Relaxed surfaces of CsTe4Y16Bi14Ni14 (Pm)

Miller indices refer to the conventional cell with roughly a = 7.8 Å, b = 4.5 Å, c = 34.9 Å, beta = 89.9°. A slab's termination, or an adsorbate's site, needn't be the most stable one. Unless it was free, the lattice is the bulk crystal's, which may come from another functional.

A (001) slab (28 Bi, 2 Cs, 28 Ni, 8 Te and 32 Y atoms), relaxed in r2SCAN+rVV10 with the first 84 atoms held:
98
Lattice="7.8147 0 0 0 9.0354 0 0 0 51.4053" pbc="T T F"
Y 5.177 0 12.837
Y 1.281 2.259 12.835
Y 5.177 4.518 12.837
Y 1.281 6.777 12.835
Bi 7.788 0 14.72
Bi 3.882 2.259 14.72
Bi 7.788 4.518 14.72
Bi 3.882 6.777 14.72
Ni 5.182 0 15.64
Ni 1.277 2.259 15.642
Ni 5.182 4.518 15.64
Ni 1.277 6.777 15.642
Y 2.577 0 16.571
Y 6.487 2.259 16.571
Y 2.577 4.518 16.571
Y 6.487 6.777 16.571
Bi 5.184 0 18.436
Bi 1.278 2.259 18.437
Bi 5.184 4.518 18.436
Bi 1.278 6.777 18.437
Ni 2.58 0 19.368
Ni 6.487 2.259 19.368
Ni 2.58 4.518 19.368
Ni 6.487 6.777 19.368
Y 7.789 0 20.299
Y 3.882 2.259 20.3
Y 7.789 4.518 20.299
Y 3.882 6.777 20.3
Bi 2.58 0 22.16
Bi 6.488 2.259 22.16
Bi 2.58 4.518 22.16
Bi 6.488 6.777 22.16
Ni 7.79 0 23.091
Ni 3.883 2.259 23.091
Ni 7.79 4.518 23.091
Ni 3.883 6.777 23.091
Y 5.185 0 24.027
Y 1.278 2.259 24.027
Y 5.185 4.518 24.027
Y 1.278 6.777 24.027
Bi 7.791 0 25.885
Bi 3.884 2.259 25.885
Bi 7.791 4.518 25.885
Bi 3.884 6.777 25.885
Ni 5.186 0 26.815
Ni 1.279 2.259 26.815
Ni 5.186 4.518 26.815
Ni 1.279 6.777 26.815
Y 2.581 0 27.754
Y 6.489 2.259 27.754
Y 2.581 4.518 27.754
Y 6.489 6.777 27.754
Bi 5.187 0 29.609
Bi 1.28 2.259 29.609
Bi 5.187 4.518 29.609
Bi 1.28 6.777 29.609
Ni 2.583 0 30.544
Ni 6.49 2.259 30.544
Ni 2.583 4.518 30.544
Ni 6.49 6.777 30.544
Y 7.792 0 31.481
Y 3.884 2.259 31.481
Y 7.792 4.518 31.481
Y 3.884 6.777 31.481
Bi 2.583 0 33.345
Bi 6.491 2.259 33.343
Bi 2.583 4.518 33.345
Bi 6.491 6.777 33.343
Ni 7.793 0 34.231
Ni 3.886 2.259 34.23
Ni 7.793 4.518 34.231
Ni 3.886 6.777 34.23
Y 5.19 0 35.29
Y 1.277 2.259 35.292
Y 5.19 4.518 35.29
Y 1.277 6.777 35.292
Bi 7.794 0 37.005
Bi 3.886 2.259 36.998
Bi 7.794 4.518 37.005
Bi 3.886 6.777 36.998
Y 2.602 0 38.886
Y 6.476 2.259 38.896
Y 2.602 4.518 38.886
Y 6.476 6.777 38.896
Cs 7.777 0 8.475
Te 2.592 0 11.067
Te 6.478 2.271 11.077
Te 2.576 4.518 11.061
Te 6.478 6.764 11.077
Ni 3.877 2.267 11.943
Ni 7.801 4.518 11.944
Ni 3.877 6.769 11.943
Ni 7.783 0 11.978
Te 5.194 0 40.458
Te 1.292 2.25 40.45
Te 5.171 4.518 40.487
Te 1.292 6.785 40.45
Cs 0.008 4.518 42.996

A (21-3) slab (56 Bi, 4 Cs, 56 Ni, 16 Te and 64 Y atoms), relaxed in r2SCAN+rVV10 with the first 74 atoms held:
196
Lattice="11.9461 0 0 1.7263 36.1389 0 0 0 27.3823" pbc="T T F"
Ni 1.712 5.683 11.788
Ni 8.533 9.489 11.833
Ni 3.414 13.345 11.871
Ni 10.239 17.195 11.909
Ni 5.119 21.048 11.947
Ni 11.945 24.905 11.984
Ni 6.824 28.721 12.031
Te 11.09 4.951 12.474
Y 8.53 6.771 12.519
Bi 5.974 8.718 12.538
Y 3.412 10.634 12.558
Bi 0.854 12.564 12.578
Y 10.239 14.49 12.596
Bi 7.679 16.415 12.616
Y 5.118 18.345 12.633
Cs 1.694 2.021 12.697
Bi 2.559 20.267 12.654
Y 11.944 22.201 12.671
Bi 9.384 24.12 12.692
Y 6.824 26.055 12.708
Bi 4.264 27.982 12.728
Y 1.705 29.99 12.727
Bi 11.089 31.767 12.782
Y 8.54 33.721 12.808
Te 5.976 35.363 12.895
Ni 5.97 6.025 13.218
Ni 0.853 9.854 13.266
Ni 7.678 13.708 13.303
Ni 2.558 17.56 13.341
Ni 9.384 21.412 13.379
Ni 4.263 25.269 13.416
Ni 11.089 29.084 13.464
Te 3.417 5.302 13.919
Y 0.856 7.135 13.96
Bi 10.238 9.082 13.969
Y 7.678 10.998 13.992
Bi 5.117 12.927 14.01
Y 2.557 14.854 14.028
Bi 11.943 16.779 14.048
Y 9.383 18.709 14.066
Bi 6.823 20.631 14.086
Y 4.262 22.565 14.103
Bi 1.703 24.484 14.124
Y 11.088 26.419 14.14
Bi 8.528 28.347 14.159
Y 5.966 30.356 14.154
Bi 3.408 32.138 14.213
Y 12.784 34.089 14.214
Te 10.227 35.74 14.307
Ni 10.241 6.411 14.653
Ni 5.116 10.217 14.697
Ni 11.943 14.073 14.735
Ni 6.822 17.923 14.774
Ni 1.702 21.776 14.812
Ni 8.528 25.633 14.849
Ni 3.407 29.449 14.896
Te 7.673 5.679 15.338
Y 5.113 7.499 15.384
Bi 2.557 9.446 15.403
Y 11.941 11.362 15.422
Bi 9.383 13.292 15.442
Y 6.822 15.218 15.46
Bi 4.262 17.143 15.48
Y 1.701 19.073 15.498
Bi 11.088 20.995 15.518
Y 8.527 22.929 15.535
Cs 10.223 2.749 15.561
Bi 5.967 24.848 15.556
Y 3.407 26.783 15.573
Bi 12.793 28.71 15.592
Y 10.234 30.718 15.591
Bi 7.672 32.495 15.647
Y 5.123 34.449 15.672
Te 2.559 36.091 15.759
Te 9.928 4.256 8.146
Bi 4.896 7.667 8.137
Bi 11.751 11.464 8.166
Bi 6.653 15.305 8.197
Bi 1.543 19.144 8.236
Bi 8.389 22.986 8.276
Bi 3.304 26.787 8.329
Bi 10.243 30.539 8.278
Y 2.496 9.717 8.398
Y 9.337 13.547 8.432
Y 7.566 6.002 8.458
Y 4.227 17.391 8.473
Y 11.064 21.235 8.509
Y 5.973 25.065 8.547
Y 12.828 28.835 8.542
Te 5.423 34.01 8.498
Y 7.949 32.614 8.846
Ni 11.955 8.865 9.167
Ni 6.849 12.703 9.19
Ni 1.733 16.535 9.225
Ni 5.104 5.119 9.263
Ni 8.566 20.378 9.263
Ni 3.459 24.208 9.303
Ni 10.284 28.043 9.35
Y 11.947 5.927 9.593
Y 6.794 9.83 9.643
Bi 4.32 11.867 9.638
Cs 5.234 1.223 9.667
Te 2.615 4.317 9.705
Bi 9.459 8.052 9.658
Y 1.687 13.663 9.679
Bi 11.154 15.698 9.673
Y 8.519 17.508 9.715
Bi 6.041 19.543 9.711
Bi 12.873 23.388 9.749
Y 3.405 21.354 9.753
Y 10.243 25.216 9.793
Bi 7.757 27.244 9.804
Y 5.096 29.021 9.834
Bi 2.662 30.966 9.776
Y 12 32.722 10.055
Te 9.642 34.658 10.071
Ni 4.231 9.187 10.405
Ni 11.064 13.008 10.446
Ni 9.324 5.305 10.464
Ni 5.951 16.848 10.489
Ni 12.78 20.693 10.528
Ni 7.671 24.542 10.567
Ni 2.555 28.331 10.645
Te 6.829 4.575 11.112
Bi 1.699 8.32 11.114
Y 11.117 10.294 11.135
Y 4.264 6.478 11.154
Bi 8.541 12.152 11.152
Y 5.997 14.129 11.158
Bi 3.427 15.995 11.186
Y 0.881 17.975 11.192
Bi 10.258 19.843 11.223
Y 7.711 21.824 11.229
Y 4.322 33.329 11.224
Bi 5.145 23.691 11.263
Y 2.589 25.66 11.277
Bi 11.966 27.556 11.315
Y 9.407 29.598 11.282
Bi 6.79 31.321 11.326
Te 1.711 34.901 11.381
Ni 2.534 6.748 16.06
Ni 9.345 10.611 16.134
Ni 4.228 14.469 16.172
Ni 11.053 18.325 16.209
Ni 5.931 22.178 16.247
Ni 12.755 26.033 16.288
Ni 7.623 29.815 16.311
Te 11.972 5.962 16.733
Y 9.389 7.928 16.75
Y 4.282 11.795 16.844
Y 11.107 15.655 16.878
Y 5.985 19.51 16.917
Bi 6.798 9.757 16.966
Bi 1.666 13.596 17.005
Bi 8.492 17.454 17.042
Y 12.809 23.365 16.954
Y 7.678 27.205 16.988
Y 2.53 31.17 16.98
Y 9.464 34.912 17.025
Bi 3.371 21.307 17.079
Bi 10.196 25.162 17.115
Bi 5.063 29.012 17.09
Bi 11.808 32.781 17.24
Ni 6.703 7.095 17.25
Te 5.102 0.003 17.414
Ni 1.604 10.92 17.39
Ni 8.43 14.782 17.422
Ni 3.304 18.635 17.459
Ni 10.128 22.49 17.497
Ni 4.993 26.344 17.542
Ni 11.79 30.135 17.575
Te 4.265 6.51 18.143
Y 1.772 8.238 18.147
Y 8.536 12.112 18.229
Cs 6.413 3.274 18.328
Y 3.381 15.978 18.257
Y 10.203 19.837 18.294
Y 5.08 23.69 18.334
Y 6.701 31.432 18.33
Y 13.527 34.957 18.282
Ni 11.303 7.668 18.437
Y 11.894 27.545 18.375
Bi 11.129 10.276 18.483
Bi 6.002 14.198 18.523
Bi 0.867 18.058 18.569
Bi 7.689 21.912 18.607
Bi 2.562 25.758 18.646
Bi 9.328 29.598 18.646
Te 9.462 0.571 18.705
Ni 6.105 11.599 18.687
Ni 0.965 15.452 18.718
Ni 7.788 19.306 18.755
Ni 2.665 23.154 18.798
Ni 9.471 26.999 18.842
Bi 4.179 33.276 18.843
Ni 4.308 30.717 18.896

A (011) slab (42 Bi, 3 Cs, 42 Ni, 12 Te and 48 Y atoms), relaxed in r2SCAN+rVV10 with the first 72 atoms held:
147
Lattice="7.8147 0 0 0.0477 35.3155 0 0 0 31.3407" pbc="T T F"
Ni 1.327 18.595 12.445
Y 6.536 19.526 12.565
Te 2.632 2.689 12.671
Ni 0.026 3.576 12.785
Bi 1.328 21.366 12.802
Y 5.224 4.442 12.897
Ni 6.537 22.293 12.922
Y 3.932 23.222 13.041
Bi 0.021 6.31 13.138
Ni 5.23 7.223 13.255
Bi 6.539 25.07 13.28
Y 2.625 8.146 13.374
Ni 3.933 25.949 13.393
Y 1.325 27.003 13.529
Bi 5.232 9.996 13.613
Ni 2.627 10.92 13.732
Bi 3.934 28.694 13.747
Y 0.022 11.844 13.851
Y 6.524 30.576 13.99
Bi 2.628 13.689 14.089
Ni 0.023 14.612 14.208
Te 1.341 32.123 14.19
Y 5.233 15.54 14.328
Bi 0.024 17.383 14.566
Ni 5.234 18.306 14.685
Y 2.629 19.237 14.805
Te 6.527 2.415 14.913
Ni 3.923 3.266 15.023
Bi 5.235 21.077 15.042
Y 1.328 4.152 15.137
Ni 2.63 22.004 15.162
Y 7.84 22.933 15.282
Bi 3.929 6.021 15.378
Ni 1.325 6.935 15.496
Bi 2.631 24.782 15.52
Y 6.534 7.857 15.615
Ni 7.841 25.661 15.634
Y 5.238 26.711 15.769
Bi 1.325 9.708 15.853
Ni 6.535 10.631 15.972
Bi 7.842 28.412 15.988
Y 3.93 11.555 16.092
Y 2.649 30.277 16.229
Bi 6.536 13.4 16.33
Ni 3.931 14.323 16.449
Te 5.228 31.852 16.432
Y 1.326 15.251 16.568
Bi 3.932 17.094 16.806
Cs 7.86 34.571 16.783
Ni 1.327 18.017 16.925
Y 6.536 18.948 17.045
Te 2.632 2.111 17.151
Ni 0.026 2.998 17.266
Bi 1.328 20.788 17.283
Y 5.224 3.865 17.377
Ni 6.537 21.715 17.402
Y 3.932 22.644 17.522
Bi 0.021 5.732 17.618
Ni 5.23 6.645 17.736
Bi 6.539 24.492 17.76
Y 2.625 7.568 17.855
Ni 3.933 25.371 17.874
Y 1.325 26.425 18.01
Bi 5.232 9.418 18.094
Ni 2.627 10.342 18.213
Bi 3.934 28.116 18.228
Y 0.022 11.266 18.332
Y 6.524 29.998 18.471
Bi 2.628 13.111 18.57
Ni 0.023 14.034 18.689
Te 1.341 31.545 18.67
Y 5.233 14.962 18.809
Te 2.653 3.563 8.273
Y 5.266 5.102 8.52
Bi 0.056 6.983 8.494
Ni 0.127 4.25 8.638
Y 2.683 8.767 8.929
Bi 5.282 10.639 8.939
Ni 5.298 7.848 8.985
Ni 2.684 11.517 9.428
Y 0.071 12.456 9.407
Bi 2.67 14.316 9.413
Ni 0.068 15.201 9.906
Y 5.268 16.149 9.893
Bi 0.049 18.007 9.908
Te 6.541 3.027 10.43
Ni 5.272 18.89 10.41
Y 2.657 19.827 10.381
Bi 5.262 21.681 10.391
Ni 4.014 3.9 10.549
Y 1.357 4.803 10.742
Bi 3.936 6.632 10.921
Ni 2.682 22.579 10.881
Y 0.053 23.515 10.85
Bi 2.684 25.37 10.892
Ni 1.369 7.595 10.988
Y 6.542 8.468 11.12
Bi 0.088 28.897 11.229
Ni 0.091 26.208 11.349
Bi 1.321 10.291 11.367
Y 5.284 27.233 11.367
Ni 6.579 11.258 11.465
Y 3.926 12.145 11.573
Te 5.087 32.078 11.75
Bi 6.519 13.97 11.841
Ni 3.971 14.935 11.946
Y 1.315 15.827 12.046
Y 2.545 30.672 11.976
Cs 7.515 35.056 12.069
Bi 3.907 17.658 12.327
Bi 7.818 16.784 19.044
Ni 5.271 17.748 19.188
Ni 3.984 2.834 19.264
Y 2.616 18.641 19.326
Te 6.595 1.979 19.406
Y 1.366 3.658 19.508
Bi 5.211 20.474 19.521
Ni 2.668 21.431 19.667
Ni 1.387 6.432 19.787
Y 7.829 22.322 19.792
Y 6.575 7.315 20.043
Bi 2.617 24.16 19.974
Bi 3.954 5.463 20.056
Ni 0.059 25.055 20.112
Ni 6.585 10.108 20.262
Y 5.215 26.095 20.264
Bi 1.357 9.132 20.513
Y 3.964 11.005 20.521
Bi 7.833 27.766 20.47
Ni 3.981 13.796 20.738
Te 5.06 31.349 20.836
Y 2.521 29.625 20.874
Bi 6.566 12.808 20.984
Y 1.355 14.691 21
Ni 1.363 17.47 21.226
Cs 7.829 33.856 21.403
Bi 3.961 16.486 21.47
Y 6.561 18.381 21.489
Ni 6.576 21.156 21.701
Bi 1.35 20.172 21.957
Y 3.954 22.062 21.97
Ni 3.975 24.788 22.157
Bi 6.571 23.86 22.392
Y 1.361 25.744 22.402
Y 6.32 29.354 22.575
Bi 3.935 27.383 22.942
Te 1.001 30.7 23.249

A (211) slab (56 Bi, 4 Cs, 56 Ni, 16 Te and 64 Y atoms), relaxed in r2SCAN+rVV10 with the first 74 atoms held:
196
Lattice="11.9461 0 0 3.4481 35.1468 0 0 0 28.5832" pbc="T T F"
Ni 11.961 14.681 12.081
Bi 2.577 21.217 12.133
Y 6.835 4.381 12.205
Ni 9.4 10.93 12.262
Bi 11.962 17.465 12.314
Ni 6.838 7.175 12.442
Y 5.15 30.502 12.428
Bi 9.401 13.712 12.495
Ni 4.275 3.448 12.622
Y 14.521 26.881 12.603
Bi 6.839 9.961 12.675
Y 11.962 23.041 12.78
Bi 4.279 6.216 12.858
Te 1.722 2.537 13.049
Y 9.401 19.287 12.96
Ni 11.963 25.783 13.009
Te 14.532 32.026 13.045
Y 6.84 15.532 13.141
Ni 9.402 22.067 13.193
Bi 11.964 28.547 13.24
Y 4.279 11.777 13.321
Ni 6.841 18.311 13.373
Bi 9.403 24.857 13.426
Y 1.717 8.02 13.501
Ni 4.28 14.558 13.554
Bi 6.841 21.094 13.606
Y 11.107 4.256 13.686
Ni 1.719 10.807 13.735
Bi 4.28 17.342 13.787
Cs 11.976 34.734 13.77
Ni 11.104 7.053 13.916
Y 9.393 30.391 13.876
Bi 1.719 13.59 13.967
Ni 8.546 3.346 14.104
Bi 11.105 9.839 14.149
Y 6.844 26.756 14.08
Bi 8.543 6.093 14.329
Y 4.281 22.919 14.252
Y 13.666 19.164 14.433
Te 5.978 2.43 14.514
Ni 4.281 25.659 14.481
Te 6.837 31.922 14.503
Y 11.105 15.409 14.613
Ni 13.667 21.945 14.665
Bi 4.282 28.417 14.712
Y 8.543 11.654 14.794
Ni 11.105 18.188 14.846
Bi 13.667 24.736 14.899
Y 5.983 7.898 14.975
Ni 8.544 14.435 15.027
Bi 11.106 20.972 15.079
Y 3.418 4.136 15.15
Ni 5.983 10.684 15.207
Bi 8.545 17.219 15.259
Ni 3.421 6.929 15.387
Bi 5.984 13.467 15.44
Y 13.679 30.256 15.373
Y 11.104 26.636 15.549
Ni 0.858 3.203 15.568
Bi 3.422 9.715 15.621
Y 8.546 22.796 15.725
Bi 0.862 5.97 15.803
Y 5.984 19.042 15.905
Te 10.251 2.291 15.994
Ni 8.546 25.537 15.954
Te 11.115 31.78 15.99
Y 3.423 15.286 16.086
Ni 5.985 21.822 16.138
Bi 8.547 28.301 16.185
Y 12.808 11.531 16.267
Ni 3.424 18.065 16.318
Y 10.246 7.775 16.446
Bi 5.986 24.611 16.371
Ni 12.809 14.313 16.499
Y 13.61 27.189 8.415
Y 11.099 23.384 8.469
Bi 11.078 28.842 8.607
Te 0.727 3.153 8.709
Y 8.573 19.625 8.653
Y 6.017 15.881 8.835
Ni 11.109 26.072 8.804
Bi 8.516 25.156 8.855
Y 3.456 12.129 9.014
Bi 6.004 21.408 9.002
Ni 8.605 22.366 8.97
Y 0.896 8.37 9.193
Bi 3.451 17.671 9.191
Ni 6.059 18.624 9.153
Ni 3.501 14.88 9.335
Y 10.239 4.659 9.431
Bi 12.841 13.922 9.382
Ni 12.886 11.128 9.511
Bi 10.279 10.19 9.557
Bi 7.694 6.47 9.749
Ni 10.307 7.431 9.728
Y 3.472 23.196 9.713
Y 5.975 26.881 9.671
Y 8.758 30.592 9.78
Te 6.135 31.808 9.821
Y 12.877 19.477 9.904
Ni 7.701 3.682 10
Y 10.325 15.726 10.095
Ni 3.415 25.952 10.124
Te 5.206 2.831 10.211
Bi 3.531 28.764 10.151
Y 7.763 11.977 10.274
Ni 12.817 22.288 10.259
Ni 10.272 18.542 10.441
Y 5.182 8.231 10.46
Bi 12.861 25.016 10.511
Y 2.672 4.473 10.583
Ni 7.716 14.793 10.62
Cs 4.335 34.952 10.627
Bi 10.323 21.281 10.679
Ni 5.152 11.048 10.804
Bi 7.767 17.534 10.864
Ni 2.588 7.321 11.003
Bi 5.205 13.786 11.043
Y 12.851 30.341 11.022
Y 10.248 26.931 11.114
Ni 11.968 3.579 11.244
Bi 2.637 10.044 11.226
Y 7.7 23.118 11.283
Bi 12.033 6.304 11.416
Y 5.143 19.392 11.456
Ni 7.645 25.849 11.524
Te 9.451 2.626 11.612
Y 2.588 15.651 11.641
Te 10.456 32.16 11.553
Ni 5.091 22.188 11.685
Bi 7.655 28.579 11.749
Y 11.975 11.895 11.823
Ni 2.538 18.46 11.871
Y 9.408 8.147 12.016
Bi 5.112 24.917 11.96
Bi 3.429 20.849 16.529
Y 7.654 4.097 16.581
Ni 10.222 10.58 16.712
Bi 12.81 17.095 16.71
Cs 8.623 34.462 16.757
Ni 7.655 6.865 16.91
Bi 10.244 13.344 16.894
Y 6.066 30.105 16.937
Ni 5.08 3.119 17.01
Y 3.409 26.57 17.025
Bi 7.678 9.605 17.084
Bi 5.097 5.901 17.245
Y 12.735 22.683 17.186
Te 2.575 2.137 17.367
Y 10.193 18.954 17.383
Te 3.478 31.687 17.413
Ni 12.816 25.361 17.451
Y 7.628 15.204 17.564
Y 5.059 11.459 17.743
Ni 10.221 21.711 17.685
Bi 12.707 28.063 17.688
Ni 7.674 17.95 17.848
Y 2.483 7.724 17.927
Bi 10.222 24.489 17.939
Ni 5.108 14.202 18.03
Y 11.858 3.986 18.051
Bi 7.684 20.717 18.143
Ni 9.214 3.072 18.233
Ni 2.537 10.461 18.207
Bi 5.119 16.976 18.325
Ni 11.919 6.683 18.354
Y 7.668 26.345 18.395
Y 10.383 30.166 18.355
Bi 2.549 13.228 18.512
Y 5.179 22.514 18.63
Bi 11.916 9.482 18.694
Ni 5.011 25.305 18.727
Y 2.604 18.765 18.799
Te 6.819 2.203 18.859
Bi 9.376 5.756 18.902
Ni 2.47 21.617 18.895
Y 11.977 15.02 18.98
Te 7.776 31.472 18.975
Ni 11.862 17.875 19.086
Y 9.405 11.279 19.181
Bi 2.63 24.28 19.223
Ni 9.297 14.13 19.27
Y 6.824 7.55 19.373
Bi 5.194 27.909 19.364
Y 14.51 29.697 19.414
Ni 1.954 3.156 19.519
Y 4.389 3.854 19.483
Ni 6.726 10.392 19.457
Bi 12.028 20.54 19.487
Ni 4.169 6.682 19.634
Bi 9.461 16.798 19.671
Cs 5.09 34.108 19.709
Bi 6.887 13.057 19.852
Bi 4.309 9.331 20.051
Bi 1.742 5.606 20.245
Te 12.18 30.987 20.545

A (21-3) slab (56 Bi, 4 Cs, 56 Ni, 16 Te and 64 Y atoms), relaxed in r2SCAN+rVV10 with the first 73 atoms held:
196
Lattice="11.9461 0 0 1.7263 36.1389 0 0 0 27.3948" pbc="T T F"
Ni 5.97 6.025 11.799
Ni 0.853 9.854 11.847
Ni 7.678 13.708 11.884
Ni 2.558 17.56 11.922
Ni 9.384 21.412 11.96
Ni 4.263 25.269 11.997
Ni 11.089 29.084 12.044
Te 3.417 5.302 12.499
Y 0.856 7.135 12.541
Bi 10.238 9.082 12.55
Y 7.678 10.998 12.573
Bi 5.117 12.927 12.59
Y 2.557 14.854 12.609
Bi 11.943 16.779 12.629
Y 9.383 18.709 12.646
Bi 6.823 20.631 12.667
Y 4.262 22.565 12.684
Bi 1.703 24.484 12.705
Y 11.088 26.419 12.721
Bi 8.528 28.347 12.74
Y 5.966 30.356 12.735
Bi 3.408 32.138 12.794
Y 12.784 34.089 12.794
Te 10.227 35.74 12.888
Ni 10.241 6.411 13.233
Ni 5.116 10.217 13.278
Ni 11.943 14.073 13.316
Ni 6.822 17.923 13.354
Ni 1.702 21.776 13.392
Ni 8.528 25.633 13.429
Ni 3.407 29.449 13.476
Te 7.673 5.679 13.919
Y 5.113 7.499 13.964
Bi 2.557 9.446 13.983
Y 11.941 11.362 14.003
Bi 9.383 13.292 14.023
Y 6.822 15.218 14.041
Cs 10.223 2.749 14.142
Bi 4.262 17.143 14.061
Y 1.701 19.073 14.078
Bi 11.088 20.995 14.099
Y 8.527 22.929 14.116
Bi 5.967 24.848 14.137
Y 3.407 26.783 14.153
Bi 12.793 28.71 14.173
Y 10.234 30.718 14.172
Bi 7.672 32.495 14.227
Y 5.123 34.449 14.253
Te 2.559 36.091 14.34
Ni 2.553 6.753 14.663
Ni 9.383 10.582 14.711
Ni 4.261 14.436 14.748
Ni 11.087 18.288 14.786
Ni 5.967 22.14 14.824
Ni 12.792 25.997 14.861
Ni 7.672 29.812 14.909
Te 11.946 6.03 15.364
Y 9.385 7.863 15.405
Bi 6.821 9.81 15.414
Y 4.261 11.726 15.437
Bi 1.7 13.655 15.455
Y 11.086 15.582 15.473
Bi 8.526 17.507 15.493
Y 5.966 19.437 15.511
Bi 3.406 21.359 15.531
Y 12.792 23.293 15.548
Bi 10.232 25.212 15.569
Y 7.671 27.147 15.585
Bi 5.111 29.075 15.604
Y 2.549 31.084 15.599
Bi 11.937 32.866 15.658
Y 9.367 34.816 15.659
Te 5.084 0.329 15.752
Bi 9.165 8.035 8.143
Te 2.236 4.58 8.166
Bi 4.072 11.834 8.177
Bi 10.918 15.67 8.21
Bi 5.807 19.508 8.248
Bi 12.653 23.349 8.288
Bi 7.567 27.145 8.338
Bi 2.55 30.888 8.275
Y 6.76 10.083 8.406
Y 1.656 13.912 8.446
Te 9.624 34.223 8.435
Y 11.833 6.374 8.468
Y 8.492 17.754 8.486
Y 3.382 21.597 8.522
Y 5.14 29.181 8.55
Y 10.237 25.425 8.559
Y 12.194 32.936 8.834
Ni 4.278 9.236 9.178
Ni 11.112 13.068 9.202
Ni 5.998 16.9 9.238
Ni 9.348 5.49 9.254
Ni 12.83 20.741 9.276
Ni 7.723 24.568 9.315
Ni 2.6 28.398 9.363
Cs 8.965 1.52 9.572
Y 4.244 6.313 9.618
Te 6.854 4.722 9.701
Bi 1.77 8.424 9.664
Y 11.058 10.198 9.66
Bi 8.583 12.232 9.65
Y 5.952 14.027 9.691
Bi 3.473 16.063 9.686
Y 12.783 17.871 9.728
Bi 10.306 19.906 9.724
Y 7.67 21.717 9.766
Bi 5.19 23.751 9.761
Y 2.559 25.576 9.806
Bi 12.018 27.607 9.815
Y 9.354 29.382 9.844
Bi 6.91 31.316 9.783
Te 1.903 35.041 10.027
Y 4.292 33.054 10.055
Ni 8.491 9.55 10.415
Ni 1.652 5.713 10.473
Ni 3.383 13.374 10.46
Ni 10.215 17.212 10.502
Ni 5.099 21.057 10.541
Ni 11.935 24.905 10.58
Ni 6.817 28.688 10.655
Cs 2.133 2.042 11.112
Te 11.087 4.928 11.096
Bi 5.964 8.687 11.127
Y 3.433 10.659 11.145
Y 8.528 6.845 11.158
Bi 0.86 12.518 11.165
Y 10.262 14.493 11.17
Bi 7.691 16.359 11.199
Y 5.146 18.339 11.204
Bi 2.577 20.207 11.236
Y 11.976 22.187 11.242
Y 8.595 33.651 11.235
Bi 9.41 24.053 11.276
Y 6.854 26.02 11.289
Bi 4.286 27.915 11.328
Y 1.732 29.954 11.296
Bi 11.065 31.677 11.341
Te 5.998 35.195 11.366
Ni 6.786 7.122 16.068
Ni 1.661 10.967 16.147
Ni 8.493 14.833 16.185
Ni 3.371 18.688 16.222
Ni 10.196 22.542 16.26
Ni 5.075 26.396 16.298
Ni 11.893 30.176 16.318
Te 4.275 6.322 16.727
Y 1.7 8.274 16.765
Y 8.545 12.156 16.856
Y 3.425 16.018 16.892
Y 10.25 19.873 16.93
Bi 11.06 10.112 16.981
Bi 5.931 13.961 17.018
Y 5.13 23.728 16.967
Y 11.946 27.565 17.003
Y 6.805 31.528 16.999
Bi 12.757 17.817 17.055
Bi 7.636 21.67 17.092
Bi 2.518 25.523 17.126
Bi 9.331 29.371 17.101
Y 1.786 35.335 17.095
Te 9.379 0.573 17.19
Bi 4.136 33.135 17.192
Cs 6.828 3.427 17.273
Ni 10.958 7.433 17.273
Ni 5.865 11.286 17.402
Ni 0.748 15.143 17.435
Ni 7.569 18.998 17.471
Ni 2.447 22.853 17.51
Ni 9.259 26.705 17.553
Ni 4.114 30.496 17.584
Te 8.505 6.854 18.144
Y 6.027 8.603 18.156
Y 0.854 12.471 18.241
Y 7.647 16.342 18.271
Y 2.522 20.2 18.308
Y 9.346 24.051 18.348
Y 10.992 31.771 18.346
Y 5.866 35.281 18.285
Ni 3.62 8.019 18.449
Y 4.22 27.905 18.388
Bi 3.441 10.631 18.488
Bi 10.266 14.556 18.533
Bi 5.133 18.422 18.581
Bi 11.955 22.275 18.62
Ni 10.369 11.956 18.701
Ni 5.231 15.816 18.731
Bi 6.83 26.12 18.659
Bi 1.661 29.952 18.655
Ni 12.053 19.669 18.768
Ni 6.931 23.516 18.811
Bi 8.504 33.639 18.83
Te 1.794 0.702 18.936
Ni 1.795 27.355 18.855
Ni 8.593 31.081 18.909
